Relaxed structures: P-3m1 ZrTe2(0001) on P63mc AlN(10-10)

8 cells of ZrTe2(0001) on 7 of AlN(10-10), with [14-50] along [1-21-6]; the film is strained by +1.3% and −3.4% in the plane and +1.0% along its normal. The learned potential PET-MAD placed the film on the substrate, for up to three pairs of terminations. DFT then relaxed up to 6 Å on each side of the interface, with the rest of the substrate held and the rest of the film rigid, and the same atoms of each slab alone.

The interface (98 Al, 98 N, 32 Te and 16 Zr atoms), relaxed in r2SCAN+rVV10:
244
Lattice="3.1016 9.9436 0 -9.3047 4.9718 0 0 0 43.2" pbc="T T F"
N -3.103 3.088 6.61
N -0.002 3.088 6.61
N -6.205 8.06 6.61
N -3.103 8.06 6.61
N -0.002 8.06 6.61
N -6.205 13.031 6.61
N -3.103 13.031 6.61
Al -6.206 4.838 6.806
Al -3.104 4.838 6.806
Al -0.003 4.838 6.806
Al -6.206 9.81 6.806
Al -3.104 9.81 6.806
Al -0.003 9.81 6.806
Al -6.206 14.782 6.806
Al -4.653 2.504 7.376
Al -1.552 2.504 7.376
N -7.756 5.576 7.439
N -4.655 5.576 7.439
N -1.553 5.576 7.439
N 1.548 5.576 7.439
Al -7.755 7.476 7.376
Al -4.653 7.476 7.376
Al -1.552 7.476 7.376
Al 1.55 7.476 7.376
N -4.655 10.548 7.439
N -1.553 10.548 7.439
N 1.548 10.548 7.439
Al -4.653 12.448 7.376
N -4.653 3.065 9.249
N -1.552 3.065 9.249
N -7.755 8.037 9.249
N -4.654 8.037 9.249
N -1.552 8.037 9.249
N 1.55 8.037 9.249
N -4.653 13.008 9.249
Al -7.755 4.949 9.285
Al -4.653 4.949 9.285
Al -1.552 4.949 9.285
Al -7.755 9.921 9.285
Al -4.654 9.921 9.285
Al -1.552 9.921 9.285
Al 1.55 9.921 9.285
N -0.002 0.586 10.135
Al -3.103 2.49 10.131
Al -0.001 2.49 10.131
N -6.205 5.558 10.135
N -3.103 5.558 10.135
N -0.002 5.558 10.135
Al -6.204 7.461 10.131
Al -3.103 7.461 10.131
Al -0.001 7.461 10.131
N -6.205 10.53 10.135
N -3.103 10.53 10.135
N -0.002 10.53 10.135
Al -6.204 12.433 10.131
Al -3.103 12.433 10.131
N -3.102 3.066 11.93
N 0 3.066 11.93
Al -6.203 4.963 11.93
Al -3.102 4.963 11.93
Al 0 4.963 11.93
N -6.203 8.038 11.93
N -3.102 8.038 11.93
N 0 8.038 11.93
Al -6.203 9.935 11.93
Al -3.102 9.935 11.93
Al 0 9.935 11.93
N -6.203 13.01 11.93
N -3.102 13.01 11.93
Al -6.203 14.907 11.93
Al -1.551 2.478 12.825
N -7.754 5.552 12.825
N -4.652 5.552 12.825
N -1.551 5.552 12.825
N 1.551 5.552 12.825
Al -7.754 7.449 12.825
Al -4.652 7.449 12.825
Al -1.551 7.449 12.825
Al 1.551 7.449 12.825
N -4.652 10.524 12.825
N -1.551 10.524 12.825
N 1.551 10.524 12.825
Al -4.652 12.421 12.825
Al -1.551 12.421 12.825
N -4.652 3.066 14.616
N -1.551 3.066 14.616
Al -7.754 4.963 14.616
Al -4.652 4.963 14.616
Al -1.551 4.963 14.616
N -7.754 8.038 14.616
N -4.652 8.038 14.616
N -1.551 8.038 14.616
N 1.551 8.038 14.616
Al -7.754 9.935 14.616
Al -4.652 9.935 14.616
Al -1.551 9.935 14.616
Al 1.551 9.935 14.616
N -4.652 13.01 14.616
N 0 0.58 15.511
Al -3.102 2.478 15.511
Al 0 2.478 15.511
N -6.203 5.552 15.511
N -3.102 5.552 15.511
N 0 5.552 15.511
Al -6.203 7.449 15.511
Al -3.102 7.449 15.511
Al 0 7.449 15.511
N -6.203 10.524 15.511
N -3.102 10.524 15.511
N 0 10.524 15.511
Al -6.203 12.421 15.511
Al -3.102 12.421 15.511
N -3.102 3.066 17.302
N 0 3.066 17.302
Al -6.203 4.963 17.302
Al -3.102 4.963 17.302
Al 0 4.963 17.302
N -6.203 8.038 17.302
N -3.102 8.038 17.302
N 0 8.038 17.302
Al -6.203 9.935 17.302
Al -3.102 9.935 17.302
Al 0 9.935 17.302
N -6.203 13.01 17.302
N -3.102 13.01 17.302
Al -6.203 14.907 17.302
Al -1.551 2.478 18.197
N -7.754 5.552 18.197
N -4.652 5.552 18.197
N -1.551 5.552 18.197
N 1.551 5.552 18.197
Al -7.754 7.449 18.197
Al -4.652 7.449 18.197
Al -1.551 7.449 18.197
Al 1.551 7.449 18.197
N -4.652 10.524 18.197
N -1.551 10.524 18.197
N 1.551 10.524 18.197
Al -4.652 12.421 18.197
Al -1.551 12.421 18.197
N -4.653 3.07 19.999
N -1.543 3.069 19.999
Al -7.759 4.976 20
Al -4.656 4.972 19.995
Al -1.548 4.97 19.995
Al 1.549 4.97 19.994
N -7.756 8.039 19.999
N -4.656 8.042 19.987
N -1.544 8.043 19.985
N 1.553 8.046 19.994
Al -4.656 9.945 19.99
Al -1.544 9.945 19.99
Al 1.557 9.946 19.997
N -4.662 13.018 19.999
Al -3.1 7.434 20.833
N -0.002 0.581 20.893
Al -3.094 2.474 20.856
Al 0.005 2.468 20.883
N -6.205 5.548 20.879
N -3.102 5.548 20.872
N -0.002 5.551 20.877
Al -6.203 7.436 20.864
Al 0.005 7.438 20.856
N -6.207 10.529 20.862
N -3.097 10.535 20.853
N 0.006 10.532 20.876
Al -6.211 12.415 20.877
Al -3.112 12.419 20.855
N -3.089 8.064 22.633
N -3.105 3.111 22.697
N 0.003 3.101 22.72
Al -6.22 5.011 22.733
Al -3.105 5.012 22.725
Al 0.007 4.998 22.73
N -6.192 8.058 22.681
N 0.007 8.072 22.677
Al -3.104 9.948 22.68
Al -6.207 9.951 22.7
Al 0.02 9.962 22.717
N -6.216 13.043 22.726
N -3.119 13.046 22.705
Al 0.002 0.032 22.75
Al -1.559 12.322 23.324
Al -1.555 2.416 23.421
Al 1.534 7.347 23.428
Al -4.626 7.39 23.389
Al -1.552 7.376 23.355
N -4.645 10.523 23.434
Al -4.666 12.303 23.402
N -7.758 5.603 23.525
N -4.658 5.608 23.496
N -1.55 5.608 23.494
N 1.563 5.571 23.482
Al -7.735 7.39 23.451
N -1.554 10.55 23.453
N 1.544 10.579 23.526
Te -1.75 4.122 26.172
Te 0.577 7.318 26.241
Te -3.346 7.893 26.171
Te -7.24 8.494 26.176
Te -0.2 0.447 26.321
Te -5.644 4.801 26.252
Te -0.968 11.035 26.29
Te -4.874 11.71 26.273
Zr 0.297 4.983 27.983
Zr -3.549 5.574 27.989
Zr -1.243 8.791 28
Zr -5.141 9.377 27.966
Zr -1.969 1.872 28.098
Zr -7.41 6.194 28.085
Zr -2.733 12.497 28.053
Zr -6.64 13.15 28.085
Te -1.436 6.469 29.732
Te 0.134 2.759 29.838
Te -5.277 7.106 29.766
Te -3.043 10.185 29.769
Te -6.884 10.789 29.756
Te -3.753 3.381 29.855
Te 0.832 9.556 29.858
Te -4.536 13.913 29.895
Te -0.109 0.466 33.005
Te -1.659 4.195 33.005
Te -5.536 4.817 33.005
Te 0.667 7.303 33.005
Te -3.21 7.924 33.005
Te -7.087 8.546 33.005
Te -0.884 11.031 33.005
Te -4.761 11.653 33.005
Zr -1.895 1.908 34.79
Zr 0.431 5.015 34.79
Zr -3.446 5.637 34.79
Zr -7.323 6.258 34.79
Zr -1.119 8.744 34.79
Zr -4.996 9.366 34.79
Zr -2.67 12.473 34.79
Zr -6.547 13.095 34.79
Te 0.209 2.749 36.579
Te -3.668 3.37 36.579
Te -1.341 6.478 36.579
Te -5.218 7.099 36.579
Te 0.985 9.585 36.579
Te -2.892 10.207 36.579
Te -6.769 10.828 36.579
Te -4.443 13.936 36.579

The strained slab of P-3m1 ZrTe2(0001) alone (32 Te and 16 Zr atoms), relaxed in r2SCAN+rVV10:
48
Lattice="3.1016 9.9436 0 -9.3047 4.9718 0 0 0 24" pbc="T T F"
Te -0.215 0.448 6.797
Te -1.767 4.176 6.8
Te -5.644 4.798 6.799
Te 0.56 7.285 6.8
Te -3.317 7.905 6.801
Te -7.195 8.527 6.8
Te -0.989 11.015 6.8
Te -4.869 11.634 6.798
Zr -1.993 1.9 8.588
Zr 0.33 5.008 8.589
Zr -3.548 5.63 8.587
Zr -7.422 6.247 8.588
Zr -1.217 8.734 8.588
Zr -5.1 9.357 8.587
Zr -2.767 12.457 8.59
Zr -6.644 13.087 8.589
Te 0.101 2.738 10.372
Te -3.774 3.354 10.372
Te -1.448 6.466 10.373
Te -5.329 7.087 10.373
Te 0.875 9.572 10.373
Te -3.001 10.192 10.372
Te -6.876 10.814 10.372
Te -4.55 13.923 10.372
Te -0.107 0.469 13.629
Te -1.657 4.198 13.629
Te -5.534 4.819 13.629
Te 0.669 7.305 13.629
Te -3.208 7.926 13.629
Te -7.085 8.548 13.629
Te -0.882 11.034 13.629
Te -4.759 11.655 13.629
Zr -1.893 1.91 15.414
Zr 0.433 5.018 15.414
Zr -3.444 5.639 15.414
Zr -7.321 6.261 15.414
Zr -1.117 8.747 15.414
Zr -4.994 9.368 15.414
Zr -2.668 12.476 15.414
Zr -6.545 13.097 15.414
Te 0.211 2.752 17.203
Te -3.666 3.373 17.203
Te -1.339 6.48 17.203
Te -5.216 7.102 17.203
Te 0.987 9.588 17.203
Te -2.89 10.209 17.203
Te -6.767 10.831 17.203
Te -4.441 13.938 17.203
